Relaxed surfaces of Sc4TiN4 (I4/m)

Miller indices refer to the conventional cell with roughly a = 7.0 Å, c = 4.5 Å. A slab's termination, or an adsorbate's site, needn't be the most stable one. Unless it was free, the lattice is the bulk crystal's, which may come from another functional.

A (310) slab (20 N, 20 Sc and 5 Ti atoms), relaxed in r2SCAN:
45
Lattice="4.4998 0 0 2.2499 11.0919 0 0 0 23.9443" pbc="T T F"
N 4.5 0.164 7.493
N 4.5 4.26 7.53
N 2.25 6.666 7.487
Sc 2.25 8.849 7.455
Sc 2.25 4.516 7.559
Sc 4.5 6.706 7.607
N 4.5 8.899 7.594
Sc 4.5 11.017 7.611
Ti 4.5 2.205 7.739
N 4.5 2.206 9.699
Sc 4.5 4.435 9.697
N 4.5 6.731 9.707
N 4.5 11.012 9.731
Sc 4.5 0.037 9.756
N 2.25 4.449 9.778
Sc 2.25 6.596 9.783
Ti 4.5 8.873 9.762
Sc 2.25 2.257 9.861
Sc 4.5 6.741 11.929
N 4.5 8.866 11.908
Sc 4.5 11.057 11.89
N 4.5 0.008 12.037
Sc 4.5 2.132 12.016
N 2.25 2.3 11.979
Ti 2.25 4.437 11.972
N 2.25 6.574 11.965
Sc 2.25 8.908 12.054
Sc 2.25 6.616 14.083
Ti 0 0 14.182
N 4.5 2.143 14.237
Sc 2.25 2.278 14.161
N 2.25 4.424 14.167
Sc 4.5 4.438 14.248
N 4.5 6.667 14.245
Sc 4.5 8.836 14.189
N 2.25 8.954 14.213
Ti 4.5 6.668 16.205
Sc 4.5 2.167 16.337
Sc 2.25 8.949 16.333
Sc 2.25 4.358 16.386
N 4.5 4.614 16.414
N 2.25 11.066 16.35
Sc 2.25 0.024 16.489
N 2.25 2.208 16.457
N 4.5 8.71 16.451
